Crystal record: Sn2HgN2 (P4mm)

This crystal was built from Ti2HgN2 (P4mm; itself a randomly generated crystal) by replacing Ti by Sn.

Structure relaxed by PBE in the program VASP. Relaxed separately: the machine-learned potential PET-OMAD-S.

Computing times, on virtual CPUs of a shared server
Method | k-points | One run
PBE (VASP) | 10×10×7 | 1.8 min on 1 CPU
PET-OMAD-S | n/a | under 1 s on 1 CPU
One run is the wall time to compute the 5-atom cell from scratch, at fixed geometry with those k-points, plus any analysis of its bands, orbitals and charges, which differs between methods.

A machine-learned potential finds that this structure, once disturbed, distorts and gains at least 209 meV per atom. The density of states is a broadened average over interpolated bands, and can be 20% or more from the value at the Fermi level itself.

data_Sn2HgN2
_symmetry_space_group_name_H-M 'P4mm'
_symmetry_Int_Tables_number 99
_cell_length_a 4.375
_cell_length_b 4.375
_cell_length_c 5.502
_cell_angle_alpha 90
_cell_angle_beta 90
_cell_angle_gamma 90
loop_
_atom_site_label
_atom_site_fract_x
_atom_site_fract_y
_atom_site_fract_z
N1 0 0 0.8155
N2 0.5 0.5 0.7576
Sn1 0 0.5 0.9194
Hg1 0.5 0.5 0.3499

Formation energy (eV/atom): PBE gives 0.686, PET-OMAD-S gives 0.597
Volume per atom (Å³): PBE gives 21.06, PET-OMAD-S gives 19.63
Density of states at E_F (states/eV per atom): PBE gives 0.32

It has no band gap in PBE.

At 0 K, PET-OMAD-S finds it unstable, with imaginary vibration at the zone centre (down to 39i cm⁻¹). In PBE it is unstable against its elements.